Relaxed point defects in Sc3InN2 (P63/mmc)

Each is one defect in a periodic cell, named by the atoms that it adds and removes. Nearby atoms may have rearranged, and its site needn't be the most stable one. Unless it was free, the lattice is the bulk crystal's, which may come from another functional.

O in place of one N atom (In18N35OSc54), relaxed in r2SCAN:
108
Lattice="-9.7084 0 0 4.8542 -8.4078 0 0 0 20.0358" pbc="T T T"
N -3.234 -7.472 1.336
N 0.002 -7.472 1.336
N 3.238 -7.472 1.336
N -4.852 -4.67 1.336
N -1.616 -4.67 1.336
N 1.62 -4.67 1.336
N -6.47 -1.867 1.336
N -3.234 -1.867 1.336
N 0.002 -1.867 1.336
Sc -4.852 -6.538 2.471
Sc -1.616 -6.538 2.471
Sc 1.62 -6.538 2.471
Sc -6.47 -3.736 2.471
Sc -3.234 -3.736 2.471
Sc 0.002 -3.736 2.471
Sc -8.089 -0.933 2.471
Sc -4.852 -0.933 2.471
Sc -1.616 -0.933 2.471
In -4.852 -8.406 5.012
In -1.616 -8.406 5.011
In 1.621 -8.406 5.011
In -6.469 -5.604 5.012
In -3.234 -5.604 5.012
In 0.002 -5.602 5.012
In -8.089 -2.802 5.012
In -4.852 -2.802 5.011
In -1.614 -2.802 5.012
Sc -1.613 -6.539 7.547
Sc 1.619 -6.54 7.547
Sc -6.469 -3.733 7.547
Sc -3.234 -3.733 7.547
Sc -8.085 -0.934 7.547
Sc -4.852 -0.933 7.548
Sc -1.618 -0.934 7.547
Sc -4.852 -6.538 7.553
Sc 0.003 -3.735 7.552
N -3.24 -7.468 8.698
N 0.003 -7.473 8.684
N 3.245 -7.468 8.698
N -4.851 -4.677 8.698
N -1.62 -4.672 8.689
N 1.625 -4.672 8.69
N -6.469 -1.867 8.684
N -3.234 -1.866 8.684
N 0.003 -1.862 8.69
Sc -1.617 -8.406 10.021
Sc 1.622 -8.406 10.021
Sc -3.205 -5.587 10.004
Sc 0.003 -5.602 10.023
Sc 3.209 -5.587 10.004
Sc -8.089 -2.802 10.023
Sc -4.852 -2.802 10.021
Sc -1.614 -2.802 10.023
Sc 0.003 -0.033 10.004
O -4.852 -6.538 11.357
N -1.628 -6.539 11.358
N 1.633 -6.538 11.358
N -6.463 -3.746 11.358
N -3.241 -3.746 11.358
N 0.002 -3.736 11.357
N -8.094 -0.921 11.358
N -4.851 -0.933 11.358
N -1.609 -0.921 11.358
Sc -3.212 -7.484 12.507
Sc 0.003 -7.474 12.494
Sc 3.218 -7.484 12.506
Sc -1.614 -4.669 12.497
Sc 1.62 -4.669 12.498
Sc -4.851 -4.644 12.507
Sc -6.468 -1.866 12.494
Sc -3.235 -1.866 12.494
Sc 0.003 -1.868 12.498
In -4.851 -8.401 15.021
In -1.617 -8.406 15.026
In 1.622 -8.405 15.026
In -6.465 -5.606 15.021
In -3.238 -5.607 15.021
In 0.002 -5.605 15.026
In -8.088 -2.801 15.026
In -4.852 -2.802 15.026
In -1.617 -2.801 15.026
Sc -3.234 -7.473 17.56
Sc 0.002 -7.473 17.56
Sc 3.238 -7.473 17.56
Sc -4.852 -4.67 17.56
Sc -1.616 -4.67 17.559
Sc 1.62 -4.67 17.559
Sc -6.471 -1.867 17.56
Sc -3.234 -1.867 17.56
Sc 0.002 -1.868 17.559
N -4.852 -6.538 18.695
N -1.616 -6.538 18.695
N 1.62 -6.538 18.695
N -6.47 -3.736 18.695
N -3.234 -3.736 18.695
N 0.002 -3.736 18.695
N -8.089 -0.933 18.695
N -4.852 -0.933 18.695
N -1.616 -0.933 18.695
Sc -4.852 -8.407 20.033
Sc -1.616 -8.407 20.034
Sc 1.62 -8.407 20.034
Sc -6.47 -5.604 20.033
Sc -3.234 -5.604 20.033
Sc 0.002 -5.604 20.033
Sc -8.088 -2.802 20.033
Sc -4.852 -2.802 20.034
Sc -1.616 -2.802 20.033

One interstitial He atom (HeIn14N28Sc42), relaxed in r2SCAN with the lattice free:
85
Lattice="6.482 5.6136 0 1.6205 -8.4204 0 0 0 -20.0525" pbc="T T T"
N 1.62 0.936 -18.79
N 1.614 -4.681 -18.725
N 4.869 -4.676 -18.724
N 3.239 -1.879 -18.724
N 6.476 -1.866 -18.724
N 4.863 0.943 -18.725
N 6.487 3.738 -18.725
Sc 1.607 -6.543 -17.593
Sc 3.24 -3.754 -17.579
Sc 6.493 -3.737 -17.579
Sc 1.622 -0.951 -17.593
Sc 4.852 -0.929 -17.579
Sc 3.253 1.88 -17.593
Sc 6.482 1.871 -17.579
He 1.62 0.936 -16.537
In 3.25 -5.429 -14.97
In 7.938 -2.891 -14.97
In 1.599 -2.771 -15.046
In 4.861 -2.807 -15.028
In 3.396 -0.1 -14.97
In 6.524 0 -15.046
In 4.841 2.77 -15.046
Sc 1.625 -6.551 -12.502
Sc 6.468 -3.756 -12.474
Sc 3.236 -3.723 -12.474
Sc 1.62 -0.93 -12.502
Sc 4.88 -0.941 -12.474
Sc 3.237 1.868 -12.502
Sc 6.482 1.871 -12.504
N 1.619 -4.676 -11.352
N 1.62 0.936 -11.359
N 4.864 0.936 -11.352
N 6.481 3.74 -11.352
N 4.853 -4.682 -11.344
N 3.241 -1.862 -11.344
N 6.49 -1.876 -11.344
Sc 3.24 -5.613 -10.018
Sc 1.616 -2.805 -10.018
Sc 4.861 -2.807 -10.007
Sc 0 -0.001 -10.018
Sc 3.242 0 -10.018
Sc 6.486 0.003 -10.018
Sc 4.862 2.802 -10.018
N 1.621 -6.549 -8.679
N 3.241 -3.743 -8.677
N 6.482 -3.742 -8.677
N 1.62 -0.935 -8.679
N 4.861 -0.935 -8.677
N 3.241 1.871 -8.679
N 6.482 1.871 -8.678
Sc 1.621 -4.677 -7.542
Sc 4.861 -4.679 -7.541
Sc 3.24 -1.871 -7.541
Sc 6.483 -1.871 -7.541
Sc 1.62 0.936 -7.543
Sc 4.862 0.935 -7.542
Sc 6.481 3.742 -7.542
In 3.241 -5.612 -5.014
In 1.619 -2.806 -5.012
In 4.861 -2.807 -5.011
In 3.242 -0.001 -5.014
In 6.483 0.001 -5.012
In 4.862 2.805 -5.012
In 6.481 5.613 -5.014
Sc 1.621 -4.678 -2.484
Sc 4.86 -4.679 -2.482
Sc 3.241 -1.87 -2.482
Sc 6.483 -1.872 -2.482
Sc 1.62 0.936 -2.492
Sc 4.861 0.935 -2.484
Sc 6.482 3.743 -2.484
N 1.619 -6.548 -1.351
N 1.62 -0.937 -1.351
N 3.242 1.872 -1.351
N 3.241 -3.743 -1.348
N 6.482 -3.742 -1.348
N 4.861 -0.936 -1.348
N 6.482 1.871 -1.346
Sc 3.241 -5.622 -0.006
Sc 1.619 -2.81 -0.006
Sc 4.861 -2.807 0
Sc 0.008 0.004 -0.006
Sc 3.234 0.005 -0.006
Sc 6.48 0.002 -0.006
Sc 4.864 2.807 -0.006

One interstitial O atom (In14N28OSc42), relaxed in r2SCAN with the lattice free:
85
Lattice="6.4782 5.6103 0 1.6196 -8.4154 0 0 0 -20.132" pbc="T T T"
N 1.62 -4.688 -18.82
N 4.861 -4.689 -18.82
N 3.237 -1.871 -18.823
N 6.469 -1.893 -18.823
N 1.62 0.92 -18.82
N 4.872 0.917 -18.823
N 6.479 3.726 -18.809
Sc 1.587 -6.58 -17.711
Sc 6.47 -3.765 -17.666
Sc 3.239 -3.715 -17.711
Sc 1.616 -0.935 -17.666
Sc 4.86 -0.949 -17.676
Sc 3.275 1.838 -17.711
Sc 6.493 1.854 -17.666
In 3.24 -5.624 -15.513
In 1.614 -2.799 -15.108
In 4.866 -2.79 -15.11
In 3.262 -0.033 -15.11
In 6.451 -0.023 -15.11
In 4.88 2.787 -15.108
In 6.466 5.581 -15.108
O 3.24 -5.624 -13.451
Sc 1.666 -6.533 -12.525
Sc 3.24 -3.806 -12.525
Sc 6.495 -3.733 -12.523
Sc 1.631 -0.973 -12.523
Sc 4.86 -0.949 -12.522
Sc 3.195 1.883 -12.525
Sc 6.453 1.859 -12.523
N 3.243 -1.87 -11.375
N 6.466 -1.889 -11.375
N 4.87 0.912 -11.375
N 6.479 3.726 -11.388
N 1.6 -4.678 -11.338
N 4.879 -4.676 -11.338
N 1.622 0.898 -11.338
Sc 3.24 -5.624 -9.996
Sc 1.62 -2.825 -10.041
Sc 4.86 -2.824 -10.041
Sc 0.006 -0.011 -10.041
Sc 3.236 -0.012 -10.041
Sc 6.483 -0.011 -10.041
Sc 4.855 2.795 -10.041
N 1.619 -6.56 -8.693
N 3.241 -3.752 -8.693
N 6.484 -3.752 -8.695
N 1.62 -0.954 -8.695
N 4.86 -0.949 -8.694
N 3.242 1.855 -8.693
N 6.475 1.859 -8.695
Sc 1.62 -4.69 -7.551
Sc 4.86 -4.688 -7.551
Sc 3.24 -1.883 -7.557
Sc 6.479 -1.884 -7.557
Sc 1.622 0.921 -7.551
Sc 4.86 0.921 -7.557
Sc 6.479 3.726 -7.558
In 3.24 -5.624 -5.026
In 1.621 -2.819 -5.029
In 4.859 -2.82 -5.028
In 3.239 -0.013 -5.028
In 6.481 -0.013 -5.028
In 4.86 2.791 -5.029
In 6.479 5.597 -5.029
Sc 1.62 -4.689 -2.5
Sc 4.86 -4.689 -2.5
Sc 3.24 -1.885 -2.501
Sc 6.481 -1.884 -2.501
Sc 1.621 0.921 -2.5
Sc 4.859 0.923 -2.501
Sc 6.479 3.726 -2.503
N 1.622 -6.559 -1.363
N 3.24 -3.755 -1.363
N 6.481 -3.754 -1.362
N 1.62 -0.95 -1.362
N 4.86 -0.949 -1.362
N 3.239 1.857 -1.363
N 6.478 1.858 -1.362
Sc 3.24 -5.624 -0.025
Sc 1.615 -2.814 -0.025
Sc 4.864 -2.817 -0.029
Sc 3.24 -0.018 -0.029
Sc 6.476 -0.011 -0.029
Sc 4.867 2.794 -0.025
Sc 6.478 5.589 -0.025

One interstitial F atom (FIn14N28Sc42), relaxed in r2SCAN with the lattice free:
85
Lattice="6.4793 5.6113 0 1.6198 -8.4169 0 0 0.0001 -20.149" pbc="T T T"
N 1.63 -4.663 -18.872
N 4.859 -4.68 -18.872
N 3.259 -1.875 -18.872
N 6.482 -1.866 -18.89
N 1.636 0.941 -18.89
N 4.869 0.937 -18.859
N 6.489 3.735 -18.89
Sc 1.628 -6.521 -17.767
Sc 6.469 -3.752 -17.767
Sc 1.651 -0.945 -17.767
Sc 3.249 -3.74 -17.721
Sc 4.86 -0.93 -17.721
Sc 3.257 1.878 -17.721
Sc 6.49 1.862 -17.721
F 0.01 0.001 -16.802
In 3.237 -5.603 -15.14
In 1.641 -2.797 -15.14
In 4.87 -2.818 -15.14
In 3.252 -0.011 -15.139
In 6.498 0.01 -15.139
In 4.857 2.811 -15.139
In 0.01 0.001 -14.637
Sc 3.249 -3.74 -12.566
Sc 4.885 -0.938 -12.569
Sc 3.238 1.86 -12.569
Sc 6.484 1.887 -12.569
Sc 1.63 -6.499 -12.511
Sc 6.449 -3.763 -12.511
Sc 1.669 -0.957 -12.511
N 1.627 -4.658 -11.409
N 4.855 -4.685 -11.409
N 3.265 -1.876 -11.409
N 6.485 -1.865 -11.408
N 1.635 0.938 -11.408
N 4.869 0.937 -11.427
N 6.488 3.736 -11.408
Sc 3.254 -5.607 -10.072
Sc 1.63 -2.81 -10.072
Sc 4.864 -2.802 -10.072
Sc 0.01 0.001 -10.074
Sc 3.257 0.004 -10.076
Sc 6.483 0.007 -10.076
Sc 4.867 2.799 -10.076
N 1.628 -6.547 -8.737
N 3.249 -3.74 -8.737
N 6.491 -3.74 -8.737
N 1.629 -0.932 -8.737
N 4.868 -0.932 -8.737
N 3.252 1.872 -8.737
N 6.488 1.87 -8.737
Sc 1.629 -4.677 -7.599
Sc 4.871 -4.674 -7.599
Sc 3.248 -1.868 -7.599
Sc 6.488 -1.869 -7.601
Sc 1.63 0.938 -7.601
Sc 4.869 0.936 -7.597
Sc 6.489 3.741 -7.601
In 3.251 -5.611 -5.07
In 1.628 -2.805 -5.07
In 4.869 -2.803 -5.07
In 0.01 0.001 -5.073
In 3.249 0.001 -5.07
In 6.49 0.001 -5.07
In 4.869 2.807 -5.07
Sc 1.63 -4.677 -2.542
Sc 4.871 -4.674 -2.542
Sc 3.248 -1.868 -2.542
Sc 6.489 -1.869 -2.544
Sc 1.629 0.937 -2.544
Sc 4.869 0.936 -2.544
Sc 6.489 3.742 -2.544
N 1.63 -6.544 -1.406
N 3.249 -3.74 -1.401
N 6.488 -3.74 -1.406
N 1.63 -0.935 -1.406
N 4.866 -0.931 -1.401
N 3.253 1.873 -1.401
N 6.488 1.868 -1.401
Sc 3.255 -5.611 -0.067
Sc 1.626 -2.809 -0.067
Sc 4.867 -2.799 -0.067
Sc 0.01 0.001 -0.091
Sc 3.252 0.007 -0.066
Sc 6.483 0.001 -0.066
Sc 4.872 2.802 -0.066

One interstitial B atom (BIn14N28Sc42), relaxed in r2SCAN with the lattice free:
85
Lattice="6.4818 5.6134 0 1.6204 -8.4201 0 0 0 -20.0476" pbc="T T T"
Sc 1.615 -2.804 -20.044
Sc 6.496 -0.01 -20.044
Sc 4.855 2.786 -20.044
N 1.621 0.926 -18.836
N 1.63 -4.677 -18.714
N 4.847 -4.686 -18.722
N 3.251 -1.868 -18.722
N 6.489 -1.895 -18.722
N 4.867 0.913 -18.714
N 6.47 3.735 -18.714
Sc 6.451 -3.778 -17.595
Sc 3.236 -3.712 -17.595
Sc 4.9 -0.96 -17.595
Sc 6.483 1.861 -17.578
Sc 1.671 -6.581 -17.548
Sc 1.616 -0.891 -17.548
Sc 3.198 1.83 -17.548
B 1.621 0.926 -15.904
In 4.862 -2.816 -15.053
In 1.581 -2.846 -15.048
In 6.477 0.04 -15.048
In 4.909 2.777 -15.048
In 3.275 -5.413 -14.937
In 7.904 -2.893 -14.937
In 3.407 -0.144 -14.937
Sc 1.619 -6.554 -12.499
Sc 6.467 -3.76 -12.477
Sc 3.243 -3.734 -12.477
Sc 4.877 -0.955 -12.477
Sc 1.619 -0.95 -12.499
Sc 3.247 1.861 -12.499
Sc 6.483 1.861 -12.487
N 1.621 0.926 -11.38
N 1.621 -4.688 -11.349
N 4.859 -4.692 -11.342
N 3.24 -1.876 -11.342
N 6.488 -1.882 -11.342
N 4.863 0.927 -11.349
N 6.483 3.732 -11.349
Sc 3.242 -5.622 -10.021
Sc 1.62 -2.814 -10.017
Sc 4.862 -2.816 -10.008
Sc 3.242 -0.011 -10.021
Sc 6.485 -0.01 -10.017
Sc 4.861 2.795 -10.017
Sc 6.482 5.604 -10.021
N 1.623 -6.56 -8.68
N 3.241 -3.753 -8.677
N 6.484 -3.752 -8.677
N 1.622 -0.943 -8.68
N 4.861 -0.944 -8.677
N 3.24 1.86 -8.68
N 6.483 1.861 -8.677
Sc 1.621 -4.688 -7.543
Sc 4.862 -4.688 -7.542
Sc 3.242 -1.88 -7.542
Sc 6.484 -1.881 -7.542
Sc 1.621 0.926 -7.545
Sc 4.862 0.926 -7.543
Sc 6.483 3.732 -7.543
In 3.238 -5.622 -5.013
In 1.621 -2.816 -5.012
In 4.862 -2.816 -5.012
In 0.002 -0.014 -5.013
In 3.245 -0.006 -5.013
In 6.483 -0.009 -5.012
In 4.863 2.796 -5.012
Sc 1.621 -4.685 -2.479
Sc 4.861 -4.69 -2.483
Sc 3.241 -1.878 -2.483
Sc 6.486 -1.881 -2.483
Sc 1.621 0.926 -2.486
Sc 4.865 0.925 -2.479
Sc 6.48 3.731 -2.479
N 1.616 -6.555 -1.353
N 6.478 -3.756 -1.352
N 3.241 -3.746 -1.352
N 1.621 -0.951 -1.353
N 4.868 -0.948 -1.352
N 3.248 1.864 -1.353
N 6.483 1.861 -1.342
Sc 3.241 -5.629 -0.001
Sc 4.862 -2.816 -0.015
Sc 0.007 -0.007 -0.001
Sc 3.237 -0.006 -0.001

One interstitial S atom (In14N28SSc42), relaxed in r2SCAN with the lattice free:
85
Lattice="-6.5031 -5.6408 0 -8.1291 2.8207 -0.0017 -0.003 0.0034 -20.1857" pbc="T T T"
N -9.726 -1.918 -18.952
N -6.549 -1.859 -18.989
N -3.205 -1.857 -18.982
N -4.868 0.926 -18.954
N -8.169 -4.717 -18.948
S -13.01 -1.941 -18.931
N -8.148 0.902 -18.932
Sc -9.78 -3.771 -17.798
Sc -8.174 -0.953 -17.802
Sc -4.865 -1.03 -17.78
Sc -1.59 -0.898 -17.797
Sc -6.488 1.641 -17.672
Sc -6.564 -3.612 -17.604
Sc -11.331 -0.789 -17.604
N -4.884 -2.798 -16.82
In -11.367 -2.889 -15.151
In -3.23 0.02 -15.183
In -8.137 2.777 -15.159
In -8.228 -2.823 -15.137
In -9.683 0.019 -15.143
In -6.505 -0.046 -15.142
In -4.858 -2.886 -14.779
Sc -9.757 -3.79 -12.582
Sc -6.532 -3.806 -12.56
Sc -11.346 -0.987 -12.559
Sc -8.114 -0.97 -12.591
Sc -1.635 -0.976 -12.595
Sc -4.876 -0.939 -12.558
Sc -6.509 1.866 -12.602
N -13.007 -1.908 -11.451
N -8.129 0.914 -11.46
N -8.138 -4.736 -11.446
N -9.742 -1.912 -11.445
N -6.501 -1.909 -11.448
N -3.25 -1.91 -11.448
N -4.882 0.922 -11.448
Sc -11.382 -2.853 -10.112
Sc -8.132 -2.846 -10.111
Sc -4.877 -2.849 -10.114
Sc -9.748 -0.025 -10.114
Sc -6.507 -0.021 -10.115
Sc -3.247 -0.026 -10.11
Sc -8.13 2.786 -10.117
N -9.754 -3.788 -8.779
N -6.502 -3.787 -8.78
N -11.382 -0.966 -8.781
N -8.129 -0.966 -8.78
N -4.877 -0.968 -8.779
N -1.624 -0.967 -8.78
N -6.504 1.852 -8.782
Sc -8.127 -4.728 -7.644
Sc -13.006 -1.907 -7.647
Sc -9.756 -1.906 -7.645
Sc -6.503 -1.907 -7.646
Sc -3.252 -1.908 -7.645
Sc -8.129 0.914 -7.644
Sc -4.878 0.912 -7.644
In -4.88 -2.854 -5.118
In -11.384 -2.842 -5.117
In -8.13 -2.846 -5.125
In -9.755 -0.027 -5.125
In -6.504 -0.032 -5.124
In -3.253 -0.031 -5.124
In -8.124 2.794 -5.117
Sc -8.135 -4.72 -2.607
Sc -13.005 -1.907 -2.568
Sc -9.743 -1.897 -2.6
Sc -6.512 -1.909 -2.602
Sc -3.247 -1.91 -2.606
Sc -8.128 0.899 -2.6
Sc -4.883 0.906 -2.607
N -9.746 -3.789 -1.47
N -6.519 -3.782 -1.46
N -11.368 -0.965 -1.46
N -8.133 -0.962 -1.458
N -4.877 -0.951 -1.461
N -1.632 -0.971 -1.466
N -6.508 1.833 -1.468
Sc -11.269 -2.904 -0.158
Sc -4.874 -2.741 -0.181
Sc -0.11 -0.083 -0.16
Sc -8.098 -2.846 -0.086
Sc -9.776 -0.036 -0.085
Sc -6.509 -0.023 -0.095
Sc -3.257 -0.035 -0.094
